Relaxed structures from a DFT study of N on O's site in amorphous In-Ga oxide (In:Ga = 1:5)

They can include metastable forms and reference structures, such as a clean host or a free molecule. Learned potentials proposed many of the starting structures, and made any amorphous part.

A periodic cell (Ga60In12NO107, charge -1), relaxed in HSE06:
180
Lattice="12.9808 0 0 0 12.9808 0 0 0 12.9808" pbc="T T T"
O 6.19 9.765 0.14
O 10.61 8.317 0.452
O 8.421 0.802 0.632
Ga 0.709 7.439 0.593
O 4.591 2.113 0.761
O 2.528 7.391 0.778
O 0.356 1.704 0.896
O 2.106 3.608 0.872
O 12.288 4.263 0.888
O 9.192 10.858 0.915
O 7.682 3.796 1.049
Ga 5.843 6.206 0.951
Ga 12.595 0.078 1.338
Ga 3.885 3.656 1.508
In 10.725 2.809 1.617
In 10.701 6.523 1.6
O 5.185 7.815 1.64
O 10.862 0.627 1.671
Ga 7.615 2.054 1.695
O 1.43 10.406 1.74
Ga 9.347 12.535 1.702
Ga 5.03 0.372 1.769
Ga 10.137 9.525 1.764
O 7.453 6.244 1.924
Ga 5.749 9.703 1.921
O 12.751 6.915 2.045
O 4.721 5.206 2.132
Ga 0.64 3.357 2.173
O 5.904 11.688 2.241
Ga 3.459 8.012 2.258
O 10.112 4.789 2.494
O 3.959 9.817 2.453
O 3.388 12.918 2.614
O 6.323 1.356 2.75
Ga 8.091 4.658 2.823
Ga 2.767 11.165 2.799
O 9.797 8.016 2.938
O 11.026 10.65 2.873
O 8.918 2.568 2.985
O 0.255 12.57 2.957
O 11.958 2.868 3.275
O 3.589 3.164 3.326
O 7.03 9.58 3.302
O 8.635 12.186 3.412
O 0.934 4.846 3.466
O 1.326 2.155 3.599
In 7.664 7.565 3.571
In 12.965 10.502 3.573
O 6.506 3.95 3.733
O 2.501 7.524 3.727
Ga 6.96 11.481 3.719
Ga 2.969 1.339 3.835
Ga 0.755 6.876 3.765
Ga 5.146 5.215 3.954
O 12.662 8.439 4.165
In 12.593 1 4.339
In 11.326 4.566 4.307
O 8.438 5.728 4.287
O 1.915 10.554 4.318
Ga 2.338 4.064 4.46
O 5.812 6.871 4.452
Ga 10.906 8.097 4.535
Ga 6.153 2.35 4.569
Ga 9.297 2.012 4.71
O 10.551 0.737 4.839
O 4.655 1.31 4.801
In 10.126 11.578 4.825
O 3.649 5.29 5.067
O 2.627 0.063 5.266
O 10.959 6.391 5.254
O 10.023 9.451 5.322
O 12.174 11.599 5.296
O 6.26 12.036 5.37
O 7.675 1.728 5.545
O 9.817 3.65 5.529
O 1.023 6.316 5.612
Ga 4.478 12.639 5.728
In 2.948 7.149 5.933
O 8.02 7.742 5.867
O 2.32 3.005 6.043
Ga 2.202 10.447 6.104
O 5.593 3.309 6.237
O 12.31 4.038 6.226
In 8.939 5.794 6.235
Ga 6.235 7.242 6.223
O 0.195 1.24 6.311
O 3.974 10.858 6.262
Ga 8.623 9.372 6.565
O 8.845 11.302 6.554
O 4.691 8.063 6.731
O 1.673 8.782 6.698
Ga 1.775 0.4 6.848
Ga 3.99 2.612 6.755
Ga 0.05 5.608 6.954
O 6.886 5.752 7.129
O 6.797 9.73 7.057
Ga 7.074 11.641 7.09
Ga 12.455 11.567 7.107
Ga 0.684 2.808 7.25
Ga 10.699 3.534 7.224
O 1.329 11.635 7.246
O 4.24 0.799 7.302
Ga 7.808 1.822 7.397
Ga 4.93 9.796 7.522
O 9.63 2.034 7.641
O 12.02 9.828 7.662
Ga 0.21 8.485 7.824
Ga 5.878 4.392 7.865
O 10.09 5.154 7.932
O 12.246 6.848 8.038
O 7.31 0.242 8.135
O 1.036 4.455 8.103
O 2.764 6.614 8.14
O 4.064 3.834 8.207
O 1.787 1.559 8.341
O 9.34 8.94 8.253
O 5.56 11.423 8.328
O 12.028 2.661 8.398
N 11.449 12.401 8.404
O 7.051 3.073 8.523
Ga 10.855 1.075 8.661
Ga 2.671 4.897 8.774
In 10.34 10.724 8.794
O 3.548 9.519 8.871
Ga 4.651 12.903 8.855
Ga 10.878 6.185 9.384
Ga 2.77 7.94 9.383
O 3.01 12.38 9.527
O 0.962 8.493 9.556
Ga 8.292 8.488 9.639
O 5.782 5.21 9.7
O 8.574 11.32 9.72
O 6.59 7.921 9.838
Ga 1.805 0.706 10.012
Ga 7.334 12.769 10.039
O 8.997 6.707 10.08
Ga 11.988 3.019 10.244
O 5.496 0.488 10.342
Ga 3.153 10.699 10.278
O 10.639 1.825 10.36
Ga 7.069 2.909 10.36
Ga 7.186 6.118 10.534
O 11.571 4.827 10.562
O 2.886 4.908 10.592
O 11.365 7.563 10.645
O 11.612 10.444 10.639
O 0.158 0.56 10.676
O 8.05 1.418 10.717
Ga 12.648 8.908 10.825
Ga 4.645 4.54 11.007
O 7.887 4.391 11.096
O 3.519 7.614 11.054
O 4.728 10.389 11.125
O 5.415 2.9 11.201
Ga 12.061 12.186 11.202
O 8.83 8.981 11.344
O 1.714 10.743 11.329
O 0.442 3.26 11.369
O 2.735 1.526 11.475
In 5.464 8.454 11.564
Ga 9.908 7.559 11.833
In 9.02 10.964 11.816
O 7.254 12.009 11.754
O 10.328 12.619 11.799
Ga 9.51 1.298 11.864
Ga 4.589 1.357 11.932
Ga 2.811 6.242 12.142
Ga 12.684 4.787 12.152
O 0.892 6.176 12.2
O 6.487 6.711 12.209
Ga 5.701 11.362 12.34
Ga 1.499 2.338 12.59
O 0.221 8.896 12.592
O 9.97 2.921 12.681
Ga 8.812 4.374 12.653
O 4.312 5.246 12.693
O 9.787 5.923 12.762
Ga 1.04 10.534 12.972
O 12.723 11.851 12.958
O 4.74 12.757 12.973
